Relaxed structures: F-43m ZnSe(110) on R-3m NaInS2(10-14)

4 cells of ZnSe(110) on 3 of NaInS2(10-14), with [1-10] along [20-2-1]; the film is strained by +1.2% and −1.0% in the plane and −0.2% along its normal. The learned potential PET-MAD placed the film on the substrate, for up to three pairs of terminations. DFT then relaxed up to 6 Å on each side of the interface, with the rest of the substrate held and the rest of the film rigid, and the same atoms of each slab alone.

The interface (21 In, 21 Na, 42 S, 40 Se and 40 Zn atoms), relaxed in r2SCAN+rVV10:
164
Lattice="0 7.9018 0 -11.4229 0 0 0 0 50.4" pbc="T T F"
S -9.515 6.941 6.546
S -5.707 6.941 6.546
S -1.899 6.941 6.546
Na -11.42 4.764 6.707
Na -7.612 4.764 6.707
Na -3.805 4.764 6.707
S -9.521 2.556 6.845
S -5.713 2.556 6.845
S -1.905 2.556 6.845
In -11.42 0.693 6.982
In -7.612 0.693 6.982
In -3.805 0.693 6.982
S -7.615 0.837 9.518
S -3.807 0.837 9.518
S 0 0.837 9.518
In -9.519 2.686 9.495
In -5.711 2.686 9.495
In -1.904 2.686 9.495
Na -9.519 6.601 9.455
Na -5.711 6.601 9.455
Na -1.904 6.601 9.455
S -7.615 4.488 9.586
S -3.808 4.488 9.586
S 0 4.488 9.586
S -9.519 2.686 12.154
S -5.711 2.686 12.154
S -1.904 2.686 12.154
Na -7.615 0.563 12.253
Na -3.808 0.563 12.253
Na 0 0.563 12.253
In -7.615 4.514 12.253
In -3.808 4.514 12.253
In 0 4.514 12.253
S -9.519 6.342 12.351
S -5.711 6.342 12.351
S -1.904 6.342 12.351
S -7.615 4.521 14.894
S -3.808 4.521 14.894
S 0 4.521 14.894
Na -9.519 2.398 14.992
Na -5.711 2.398 14.992
Na -1.904 2.398 14.992
In -9.519 6.348 14.992
In -5.711 6.348 14.992
In -1.904 6.348 14.992
S -7.615 0.275 15.091
S -3.808 0.275 15.091
S 0 0.275 15.091
S -9.519 6.355 17.634
S -5.711 6.355 17.634
S -1.904 6.355 17.634
In -7.615 0.281 17.732
In -3.808 0.281 17.732
In 0 0.281 17.732
Na -7.615 4.232 17.732
Na -3.808 4.232 17.732
Na 0 4.232 17.732
S -9.519 2.109 17.831
S -5.711 2.109 17.831
S -1.904 2.109 17.831
S -11.39 0.319 20.441
S -7.653 0.304 20.375
S -3.789 0.283 20.353
In -9.51 2.14 20.429
S -3.745 3.952 20.373
Na -5.702 6.069 20.416
In -5.695 2.11 20.454
In -1.907 2.097 20.512
Na -1.888 6.09 20.526
S -7.678 3.925 20.586
Na -9.517 6.059 20.617
S -11.377 3.907 20.778
In -3.853 4.066 22.892
S -5.642 2.178 23.001
Na -7.534 0.008 23.11
S -5.645 5.791 23.112
S -2.023 2.203 23.185
In -7.485 4.037 23.23
Na -11.339 0.06 23.279
Na -3.918 0.033 23.386
S -2.043 5.797 23.37
In -11.406 3.965 23.465
S -9.432 2.198 23.599
S -9.479 5.778 23.664
Se -6.989 0.019 25.818
Zn -2.183 5.957 25.79
Se -0.833 0.026 25.923
Zn -8.447 1.936 25.874
Se -7.102 3.955 25.943
Zn -8.453 5.991 25.868
Se -0.843 3.957 26.04
Zn -2.139 1.966 26.102
Se -3.925 5.961 27.583
Se -3.985 1.987 27.668
Zn -5.39 4.005 27.676
Zn -5.467 7.894 27.679
Zn -11.127 0.015 28.03
Se -9.689 1.954 27.965
Se -9.692 5.978 27.96
Zn -10.983 3.965 28.088
Zn -2.635 5.946 29.718
Se -6.737 0.017 29.79
Zn -8.16 1.995 29.841
Zn -2.62 2.002 29.753
Se -6.734 3.977 29.768
Zn -8.169 5.951 29.843
Se -1.212 0.019 29.893
Se -1.189 3.977 29.868
Zn -11.102 0.022 31.799
Zn -5.391 0.022 31.799
Se -9.665 1.997 31.798
Se -3.954 1.997 31.798
Zn -11.102 3.973 31.799
Zn -5.391 3.973 31.799
Se -9.665 5.948 31.798
Se -3.954 5.948 31.798
Se -6.809 0.022 33.789
Se -1.098 0.022 33.789
Zn -8.246 1.998 33.79
Zn -2.535 1.998 33.79
Se -6.809 3.973 33.789
Se -1.098 3.973 33.789
Zn -8.246 5.949 33.79
Zn -2.535 5.949 33.79
Zn -11.102 0.022 35.781
Zn -5.391 0.022 35.781
Se -9.665 1.997 35.78
Se -3.954 1.997 35.78
Zn -11.102 3.973 35.781
Zn -5.391 3.973 35.781
Se -9.665 5.948 35.78
Se -3.954 5.948 35.78
Se -6.809 0.022 37.771
Se -1.098 0.022 37.771
Zn -8.246 1.998 37.771
Zn -2.535 1.998 37.771
Se -6.809 3.973 37.771
Se -1.098 3.973 37.771
Zn -8.246 5.949 37.771
Zn -2.535 5.949 37.771
Zn -11.09 0.028 39.735
Zn -5.379 0.028 39.735
Zn -11.09 3.979 39.735
Zn -5.379 3.979 39.735
Se -9.649 2.003 39.778
Se -3.938 2.003 39.778
Se -9.649 5.954 39.778
Se -3.938 5.954 39.778
Se -6.816 0.031 41.727
Se -1.105 0.031 41.727
Se -6.816 3.982 41.727
Se -1.105 3.982 41.727
Zn -8.259 2.007 41.831
Zn -2.547 2.007 41.831
Zn -8.259 5.958 41.831
Zn -2.547 5.958 41.831
Zn -10.69 0.031 43.25
Zn -4.978 0.031 43.25
Zn -10.69 3.982 43.25
Zn -4.978 3.982 43.25
Se -9.547 2.006 43.889
Se -3.836 2.006 43.889
Se -9.547 5.957 43.889
Se -3.836 5.957 43.889

The strained slab of F-43m ZnSe(110) alone (40 Se and 40 Zn atoms), relaxed in r2SCAN+rVV10:
80
Lattice="0 7.9018 0 -11.4229 0 0 0 0 32" pbc="T T F"
Se -6.669 0.034 6.895
Se -0.957 0.034 6.895
Se -6.669 3.985 6.895
Se -0.957 3.985 6.895
Zn -7.811 2.01 7.535
Zn -2.1 2.01 7.535
Zn -7.811 5.961 7.535
Zn -2.1 5.961 7.535
Zn -11.092 0.034 8.954
Zn -5.38 0.034 8.954
Zn -11.092 3.985 8.954
Zn -5.38 3.985 8.954
Se -9.65 2.009 9.059
Se -3.938 2.009 9.059
Se -9.65 5.96 9.059
Se -3.938 5.96 9.059
Se -6.77 0.03 11.008
Se -1.059 0.03 11.008
Zn -8.211 2.006 11.048
Zn -2.5 2.006 11.048
Se -6.77 3.981 11.008
Se -1.059 3.981 11.008
Zn -8.211 5.957 11.048
Zn -2.5 5.957 11.048
Zn -11.08 0.025 13.014
Zn -5.368 0.025 13.014
Se -9.643 2 13.014
Se -3.931 2 13.014
Zn -11.08 3.976 13.014
Zn -5.368 3.976 13.014
Se -9.643 5.951 13.014
Se -3.931 5.951 13.014
Se -6.787 0.025 15.005
Se -1.076 0.025 15.005
Zn -8.224 2.001 15.005
Zn -2.513 2.001 15.005
Se -6.787 3.976 15.005
Se -1.076 3.976 15.005
Zn -8.224 5.952 15.005
Zn -2.513 5.952 15.005
Zn -11.08 0.025 16.996
Zn -5.368 0.025 16.996
Se -9.643 2 16.995
Se -3.931 2 16.995
Zn -11.08 3.976 16.996
Zn -5.368 3.976 16.996
Se -9.643 5.951 16.995
Se -3.931 5.951 16.995
Se -6.787 0.025 18.986
Se -1.076 0.025 18.986
Zn -8.224 2.001 18.987
Zn -2.513 2.001 18.987
Se -6.787 3.976 18.986
Se -1.076 3.976 18.986
Zn -8.224 5.952 18.987
Zn -2.513 5.952 18.987
Zn -11.068 0.031 20.951
Zn -5.357 0.031 20.951
Se -9.627 2.006 20.993
Se -3.915 2.006 20.993
Zn -11.068 3.982 20.951
Zn -5.357 3.982 20.951
Se -9.627 5.957 20.993
Se -3.915 5.957 20.993
Se -6.794 0.034 22.942
Se -1.083 0.034 22.942
Se -6.794 3.985 22.942
Se -1.083 3.985 22.942
Zn -8.237 2.01 23.046
Zn -2.525 2.01 23.046
Zn -8.237 5.961 23.046
Zn -2.525 5.961 23.046
Zn -10.667 0.034 24.465
Zn -4.956 0.034 24.465
Zn -10.667 3.985 24.465
Zn -4.956 3.985 24.465
Se -9.525 2.009 25.105
Se -3.813 2.009 25.105
Se -9.525 5.96 25.105
Se -3.813 5.96 25.105
